Relaxed structures from a DFT study of OH adsorbed on Mo(110) precovered with 2.3 (Cp) per nm²

They can include metastable forms and reference structures, such as a clean host or a free molecule. Learned potentials proposed many of the starting structures, and made any amorphous part.

A slab (C20H21Mo100O), relaxed in rev-vdW-DF2 with the first 50 atoms held:
142
Lattice="13.6343 0 0 -4.5448 12.8545 0 0 0 22.5" pbc="T T F"
Mo 0 0 6
Mo 2.727 0 6
Mo 5.454 0 6
Mo 8.181 0 6
Mo 10.907 0 6
Mo -0.909 2.571 6
Mo 1.818 2.571 6
Mo 4.545 2.571 6
Mo 7.272 2.571 6
Mo 9.998 2.571 6
Mo -1.818 5.142 6
Mo 0.909 5.142 6
Mo 3.636 5.142 6
Mo 6.363 5.142 6
Mo 9.089 5.142 6
Mo -2.727 7.713 6
Mo 0 7.713 6
Mo 2.727 7.713 6
Mo 5.454 7.713 6
Mo 8.181 7.713 6
Mo -3.636 10.284 6
Mo -0.909 10.284 6
Mo 1.818 10.284 6
Mo 4.545 10.284 6
Mo 7.272 10.284 6
Mo 0.909 1.286 8.226
Mo 3.636 1.286 8.226
Mo 6.363 1.286 8.226
Mo 9.089 1.286 8.226
Mo 11.816 1.286 8.226
Mo 0 3.856 8.226
Mo 2.727 3.856 8.226
Mo 5.454 3.856 8.226
Mo 8.181 3.856 8.226
Mo 10.907 3.856 8.226
Mo -0.909 6.427 8.226
Mo 1.818 6.427 8.226
Mo 4.545 6.427 8.226
Mo 7.272 6.427 8.226
Mo 9.999 6.427 8.226
Mo -1.818 8.998 8.226
Mo 0.909 8.998 8.226
Mo 3.636 8.998 8.226
Mo 6.363 8.998 8.226
Mo 9.089 8.998 8.226
Mo -2.727 11.569 8.226
Mo 0 11.569 8.226
Mo 2.727 11.569 8.226
Mo 5.454 11.569 8.226
Mo 8.181 11.569 8.226
Mo 10.902 0.021 10.439
Mo 4.55 2.577 10.425
Mo 10.017 2.584 10.437
Mo 0.899 5.13 10.445
Mo 6.35 5.128 10.45
Mo 11.804 5.17 10.437
Mo 2.731 7.721 10.443
Mo 8.162 7.694 10.436
Mo 9.992 10.274 10.408
Mo -1.832 12.837 10.447
Mo 5.433 0.01 10.469
Mo 13.616 0.01 10.461
Mo -0.89 2.58 10.465
Mo 1.84 2.554 10.476
Mo 7.285 2.557 10.467
Mo 3.619 5.147 10.468
Mo 9.082 5.144 10.459
Mo 0.022 7.7 10.451
Mo 5.442 7.71 10.465
Mo 10.898 7.732 10.46
Mo -0.891 10.268 10.462
Mo 1.83 10.291 10.489
Mo 4.576 10.28 10.456
Mo 7.294 10.289 10.455
Mo 3.637 12.837 10.456
Mo 6.355 1.278 12.547
Mo 0.01 3.844 12.547
Mo 2.733 3.839 12.54
Mo 5.461 3.846 12.543
Mo -0.952 6.424 12.544
Mo -1.761 8.989 12.544
Mo 8.121 11.612 12.534
Mo 10.89 3.842 12.616
Mo 7.292 6.428 12.638
Mo 5.483 11.492 12.573
Mo -2.699 11.592 12.575
Mo 2.67 11.632 12.588
Mo 0.904 1.234 12.712
Mo 3.658 1.313 12.715
Mo 9.088 1.274 12.666
Mo 11.801 1.313 12.702
Mo 8.209 3.829 12.671
Mo 1.788 6.372 12.671
Mo 4.505 6.465 12.673
Mo 9.968 6.453 12.668
Mo 6.463 8.916 12.661
Mo 0.922 8.98 12.697
Mo 3.628 8.966 12.72
Mo 9.142 9.043 12.667
Mo -0.018 11.552 12.716
O 4.026 10.794 14.041
C 11.03 2.67 14.647
C 8.419 6.754 14.645
C 7.199 7.643 14.642
C 2.346 8.557 14.646
C -1.654 11.802 14.637
C -2.885 12.673 14.634
C 10.527 1.277 14.728
C 8.643 2.657 14.73
C 9.818 3.558 14.659
C 3.221 6.338 14.739
C 1.24 7.576 14.742
C 9.591 7.666 14.72
C 3.636 7.763 14.684
C 7.704 9.038 14.724
C 2.14 1.217 14.76
C -0.496 12.722 14.763
C 9.089 1.291 14.897
C 1.79 6.257 14.918
C 9.138 9.026 14.906
C 3.574 1.218 14.955
H 3.957 10.813 15.016
H 11.128 0.457 15.134
H 7.675 2.977 15.131
H 3.871 5.544 15.123
H 10.559 7.348 15.123
H 0.253 7.835 15.133
H 7.104 9.861 15.123
H 1.522 2.016 15.181
H -1.669 10.886 15.237
H -3.748 12.353 15.228
H 0.464 12.406 15.183
H 11.893 2.968 15.251
H 9.849 4.45 15.29
H 8.393 5.877 15.298
H 6.363 7.346 15.283
H 2.284 9.464 15.26
H 8.508 0.507 15.383
H 1.259 5.411 15.35
H 4.422 8.104 15.369
H 9.71 9.811 15.398
H 4.131 2.007 15.455

A slab (C20H21Mo100O), relaxed in rev-vdW-DF2 with the first 50 atoms held:
142
Lattice="13.6343 0 0 -4.5448 12.8545 0 0 0 22.5" pbc="T T F"
Mo 0 0 6
Mo 2.727 0 6
Mo 5.454 0 6
Mo 8.181 0 6
Mo 10.907 0 6
Mo -0.909 2.571 6
Mo 1.818 2.571 6
Mo 4.545 2.571 6
Mo 7.272 2.571 6
Mo 9.998 2.571 6
Mo -1.818 5.142 6
Mo 0.909 5.142 6
Mo 3.636 5.142 6
Mo 6.363 5.142 6
Mo 9.089 5.142 6
Mo -2.727 7.713 6
Mo 0 7.713 6
Mo 2.727 7.713 6
Mo 5.454 7.713 6
Mo 8.181 7.713 6
Mo -3.636 10.284 6
Mo -0.909 10.284 6
Mo 1.818 10.284 6
Mo 4.545 10.284 6
Mo 7.272 10.284 6
Mo 0.909 1.286 8.226
Mo 3.636 1.286 8.226
Mo 6.363 1.286 8.226
Mo 9.089 1.286 8.226
Mo 11.816 1.286 8.226
Mo 0 3.856 8.226
Mo 2.727 3.856 8.226
Mo 5.454 3.856 8.226
Mo 8.181 3.856 8.226
Mo 10.907 3.856 8.226
Mo -0.909 6.427 8.226
Mo 1.818 6.427 8.226
Mo 4.545 6.427 8.226
Mo 7.272 6.427 8.226
Mo 9.999 6.427 8.226
Mo -1.818 8.998 8.226
Mo 0.909 8.998 8.226
Mo 3.636 8.998 8.226
Mo 6.363 8.998 8.226
Mo 9.089 8.998 8.226
Mo -2.727 11.569 8.226
Mo 0 11.569 8.226
Mo 2.727 11.569 8.226
Mo 5.454 11.569 8.226
Mo 8.181 11.569 8.226
Mo 4.566 2.57 10.44
Mo 0.909 5.128 10.442
Mo 6.34 5.135 10.443
Mo -1.818 5.163 10.443
Mo 2.731 7.729 10.447
Mo 8.167 7.69 10.435
Mo 4.558 10.285 10.436
Mo 9.993 10.271 10.404
Mo -1.827 12.84 10.441
Mo 6.343 12.846 10.408
Mo 5.452 0.007 10.495
Mo 13.616 0.012 10.459
Mo -0.897 2.576 10.497
Mo 1.837 2.567 10.477
Mo 7.277 2.572 10.467
Mo 10.015 2.551 10.459
Mo 3.62 5.148 10.48
Mo 9.083 5.123 10.462
Mo 0.025 7.699 10.456
Mo 5.449 7.712 10.46
Mo 10.893 7.722 10.454
Mo -0.897 10.26 10.453
Mo 1.82 10.298 10.473
Mo 7.291 10.274 10.458
Mo 3.614 12.851 10.461
Mo 2.73 3.844 12.547
Mo -0.924 6.462 12.53
Mo -1.771 8.964 12.534
Mo 5.487 11.55 12.535
Mo 8.158 11.609 12.539
Mo 6.361 1.303 12.643
Mo 9.202 1.365 12.604
Mo -0.02 3.825 12.607
Mo 5.476 3.837 12.566
Mo 8.18 3.837 12.598
Mo 7.276 6.453 12.617
Mo 3.622 8.994 12.621
Mo -2.718 11.581 12.573
Mo 2.811 11.635 12.637
Mo 0.962 1.218 12.714
Mo 11.831 1.203 12.744
Mo 3.671 1.298 12.714
Mo 10.93 3.971 12.67
Mo 1.793 6.385 12.695
Mo 4.51 6.455 12.672
Mo 9.954 6.46 12.689
Mo 0.951 9.014 12.704
Mo 6.41 8.979 12.666
Mo 9.126 9.034 12.671
Mo -0.079 11.504 12.68
O 6.942 0.093 14.335
C 10.357 1.55 14.625
C 9.682 2.915 14.562
C 8.449 6.714 14.646
C 7.207 7.567 14.648
C 2.473 8.729 14.648
C -1.695 11.766 14.629
C -2.894 12.677 14.641
C 12.007 3.267 14.705
C 9.596 7.65 14.741
C 3.719 7.879 14.653
C 7.674 8.975 14.727
C -0.506 12.641 14.74
H 7.772 0.327 14.789
C 2.179 1.204 14.772
C 11.818 1.797 14.821
C 10.719 3.932 14.83
C 3.261 6.472 14.754
C 1.332 7.789 14.761
C 3.616 1.151 14.948
C 1.831 6.448 14.944
C 9.106 9.002 14.911
H 8.698 3.054 15.041
H -0.713 3.74 15.098
H 7.051 9.784 15.124
H 0.465 12.302 15.116
H 9.927 0.747 15.238
H 1.595 2.017 15.215
H 3.888 5.669 15.156
H 10.565 7.36 15.159
H 0.36 8.084 15.165
H 2.472 9.645 15.247
H -1.732 10.842 15.217
H -3.768 12.379 15.231
H 8.442 5.808 15.26
H 6.38 7.246 15.289
H 4.551 8.212 15.28
H 4.212 1.913 15.447
H 10.54 4.826 15.427
H 1.279 5.639 15.419
H 9.654 9.802 15.406
H 12.377 1.225 15.567

A slab (C20H21Mo100O), relaxed in rev-vdW-DF2 with the first 50 atoms held:
142
Lattice="13.6343 0 0 -4.5448 12.8545 0 0 0 22.5" pbc="T T F"
Mo 0 0 6
Mo 2.727 0 6
Mo 5.454 0 6
Mo 8.181 0 6
Mo 10.907 0 6
Mo -0.909 2.571 6
Mo 1.818 2.571 6
Mo 4.545 2.571 6
Mo 7.272 2.571 6
Mo 9.998 2.571 6
Mo -1.818 5.142 6
Mo 0.909 5.142 6
Mo 3.636 5.142 6
Mo 6.363 5.142 6
Mo 9.089 5.142 6
Mo -2.727 7.713 6
Mo 0 7.713 6
Mo 2.727 7.713 6
Mo 5.454 7.713 6
Mo 8.181 7.713 6
Mo -3.636 10.284 6
Mo -0.909 10.284 6
Mo 1.818 10.284 6
Mo 4.545 10.284 6
Mo 7.272 10.284 6
Mo 0.909 1.286 8.226
Mo 3.636 1.286 8.226
Mo 6.363 1.286 8.226
Mo 9.089 1.286 8.226
Mo 11.816 1.286 8.226
Mo 0 3.856 8.226
Mo 2.727 3.856 8.226
Mo 5.454 3.856 8.226
Mo 8.181 3.856 8.226
Mo 10.907 3.856 8.226
Mo -0.909 6.427 8.226
Mo 1.818 6.427 8.226
Mo 4.545 6.427 8.226
Mo 7.272 6.427 8.226
Mo 9.999 6.427 8.226
Mo -1.818 8.998 8.226
Mo 0.909 8.998 8.226
Mo 3.636 8.998 8.226
Mo 6.363 8.998 8.226
Mo 9.089 8.998 8.226
Mo -2.727 11.569 8.226
Mo 0 11.569 8.226
Mo 2.727 11.569 8.226
Mo 5.454 11.569 8.226
Mo 8.181 11.569 8.226
Mo 0.011 0.006 10.435
Mo 1.787 2.563 10.436
Mo 4.533 2.555 10.44
Mo 3.629 5.118 10.434
Mo 9.108 5.143 10.448
Mo -1.817 5.167 10.438
Mo 0.024 7.715 10.424
Mo 5.448 7.704 10.405
Mo 1.808 10.299 10.42
Mo 7.267 10.263 10.445
Mo 0.917 12.847 10.446
Mo 8.189 0.009 10.475
Mo 7.248 2.582 10.482
Mo 9.973 2.57 10.455
Mo 12.7 2.582 10.474
Mo 0.904 5.139 10.452
Mo 6.362 5.158 10.463
Mo -2.728 7.736 10.47
Mo 2.725 7.714 10.479
Mo 8.191 7.697 10.464
Mo -0.904 10.263 10.462
Mo 4.534 10.297 10.457
Mo 9.978 10.298 10.46
Mo -1.805 12.845 10.463
Mo 6.383 12.847 10.465
Mo 11.809 1.289 12.544
Mo 7.321 6.38 12.542
Mo -1.849 9.035 12.546
Mo 3.652 9.007 12.527
Mo 9.143 1.242 12.597
Mo 0.903 1.308 12.559
Mo 3.676 1.28 12.567
Mo 6.308 1.356 12.62
Mo 2.709 3.874 12.613
Mo 8.113 3.856 12.591
Mo -0.916 6.41 12.598
Mo 1.84 6.409 12.649
Mo 6.377 9.04 12.585
Mo -2.697 11.588 12.558
Mo -0.044 3.871 12.666
Mo 5.332 3.893 12.702
Mo 10.886 3.856 12.686
Mo 10.034 6.436 12.705
Mo 4.563 6.473 12.685
Mo 0.907 9.017 12.698
Mo 9.047 8.988 12.713
Mo 0.001 11.59 12.68
Mo 2.707 11.555 12.686
Mo 5.481 11.556 12.685
Mo 8.22 11.602 12.704
O 7.86 2.151 14.067
C 3.882 4.103 14.646
C -2.04 6.192 14.65
C 7.444 9.264 14.638
C 2.55 9.719 14.626
C 6.229 10.162 14.637
C -1.277 3.93 14.741
C 2.628 4.933 14.65
C 5.015 5.057 14.743
C -0.809 5.334 14.657
C 10.44 5.264 14.743
C 3.068 6.347 14.73
C 8.62 10.163 14.754
C 0.357 10.464 14.794
C 2.631 11.175 14.839
C 6.742 11.549 14.756
C 1.244 11.637 14.789
C 10.921 3.91 14.917
C 4.502 6.401 14.919
H 3.403 9.078 14.909
C 1.17 9.254 14.853
C 8.173 11.523 14.947
H 7.935 2.076 15.036
H -0.659 3.121 15.144
H 3.895 3.184 15.238
H 5.987 4.777 15.164
H 9.472 5.568 15.153
H -2.036 7.112 15.242
H 2.43 7.121 15.16
H 7.41 8.352 15.244
H 9.579 9.831 15.167
H -0.648 10.5 15.217
H 6.143 12.368 15.164
H 0.935 12.592 15.215
H 1.803 4.598 15.284
H 0.033 5.657 15.275
H 5.379 9.864 15.258
H 10.369 3.111 15.413
H 5.034 7.2 15.434
H 8.752 12.306 15.43
H 0.897 8.407 15.486
H 3.387 11.646 15.472

A slab (C20H21Mo100O), relaxed in rev-vdW-DF2 with the first 50 atoms held:
142
Lattice="13.6343 0 0 -4.5448 12.8545 0 0 0 22.5" pbc="T T F"
Mo 0 0 6
Mo 2.727 0 6
Mo 5.454 0 6
Mo 8.181 0 6
Mo 10.907 0 6
Mo -0.909 2.571 6
Mo 1.818 2.571 6
Mo 4.545 2.571 6
Mo 7.272 2.571 6
Mo 9.998 2.571 6
Mo -1.818 5.142 6
Mo 0.909 5.142 6
Mo 3.636 5.142 6
Mo 6.363 5.142 6
Mo 9.089 5.142 6
Mo -2.727 7.713 6
Mo 0 7.713 6
Mo 2.727 7.713 6
Mo 5.454 7.713 6
Mo 8.181 7.713 6
Mo -3.636 10.284 6
Mo -0.909 10.284 6
Mo 1.818 10.284 6
Mo 4.545 10.284 6
Mo 7.272 10.284 6
Mo 0.909 1.286 8.226
Mo 3.636 1.286 8.226
Mo 6.363 1.286 8.226
Mo 9.089 1.286 8.226
Mo 11.816 1.286 8.226
Mo 0 3.856 8.226
Mo 2.727 3.856 8.226
Mo 5.454 3.856 8.226
Mo 8.181 3.856 8.226
Mo 10.907 3.856 8.226
Mo -0.909 6.427 8.226
Mo 1.818 6.427 8.226
Mo 4.545 6.427 8.226
Mo 7.272 6.427 8.226
Mo 9.999 6.427 8.226
Mo -1.818 8.998 8.226
Mo 0.909 8.998 8.226
Mo 3.636 8.998 8.226
Mo 6.363 8.998 8.226
Mo 9.089 8.998 8.226
Mo -2.727 11.569 8.226
Mo 0 11.569 8.226
Mo 2.727 11.569 8.226
Mo 5.454 11.569 8.226
Mo 8.181 11.569 8.226
Mo 4.554 2.572 10.434
Mo 0.907 5.126 10.438
Mo 6.34 5.134 10.438
Mo -1.818 5.167 10.444
Mo 2.729 7.725 10.445
Mo 5.455 7.707 10.445
Mo 8.172 7.693 10.431
Mo 9.994 10.278 10.407
Mo -1.826 12.84 10.447
Mo 6.342 12.845 10.425
Mo 5.446 0.004 10.473
Mo 13.613 0.012 10.466
Mo -0.902 2.576 10.494
Mo 1.834 2.564 10.48
Mo 7.276 2.567 10.459
Mo 10.015 2.551 10.454
Mo 3.618 5.147 10.479
Mo 9.086 5.126 10.461
Mo 0.023 7.701 10.457
Mo 10.897 7.73 10.454
Mo -0.891 10.268 10.463
Mo 1.814 10.304 10.473
Mo 4.56 10.288 10.455
Mo 7.287 10.289 10.463
Mo 3.635 12.84 10.46
Mo 2.725 3.842 12.549
Mo -0.928 6.464 12.528
Mo -1.764 8.989 12.543
Mo 8.137 11.617 12.55
Mo 6.414 1.293 12.567
Mo 9.165 1.385 12.613
Mo -0.013 3.823 12.607
Mo 5.471 3.847 12.56
Mo 8.178 3.851 12.598
Mo 7.28 6.449 12.614
Mo 3.614 8.921 12.577
Mo 5.455 11.489 12.63
Mo -2.688 11.586 12.574
Mo 2.75 11.675 12.643
Mo 0.955 1.216 12.71
Mo 11.82 1.212 12.744
Mo 3.67 1.31 12.721
Mo 10.928 3.967 12.672
Mo 1.776 6.371 12.698
Mo 4.51 6.44 12.667
Mo 9.963 6.471 12.687
Mo 0.953 9.01 12.706
Mo 6.408 8.97 12.652
Mo 9.128 9.044 12.671
Mo 0.007 11.556 12.715
O 4.113 11.456 14.319
C 10.344 1.591 14.621
C 9.705 2.973 14.56
C 8.447 6.725 14.64
C 7.203 7.577 14.637
C 3.724 7.862 14.637
C 2.48 8.711 14.624
C -1.676 11.796 14.637
C -2.893 12.685 14.644
C 12.033 3.267 14.693
C 9.593 7.665 14.734
C 7.667 8.986 14.722
C 2.154 1.22 14.776
C 11.809 1.803 14.82
C 10.762 3.964 14.831
C 3.266 6.457 14.756
C 1.34 7.779 14.76
H 4.065 12.283 14.838
C -0.502 12.698 14.759
C 1.834 6.436 14.945
C 9.098 9.015 14.91
C 3.589 1.201 14.96
H 8.717 3.131 15.025
H -0.67 3.722 15.072
H 7.04 9.792 15.12
H 1.552 2.025 15.207
H 3.893 5.659 15.165
H 10.561 7.378 15.156
H 0.371 8.08 15.169
H 4.56 8.21 15.249
H 2.504 9.651 15.182
H -1.7 10.877 15.232
H -3.765 12.374 15.229
H 0.455 12.367 15.175
H 9.893 0.816 15.256
H 8.442 5.824 15.263
H 6.377 7.256 15.278
H 10.61 4.867 15.422
H 1.284 5.633 15.432
H 9.644 9.815 15.406
H 4.161 1.978 15.463
H 12.352 1.222 15.572
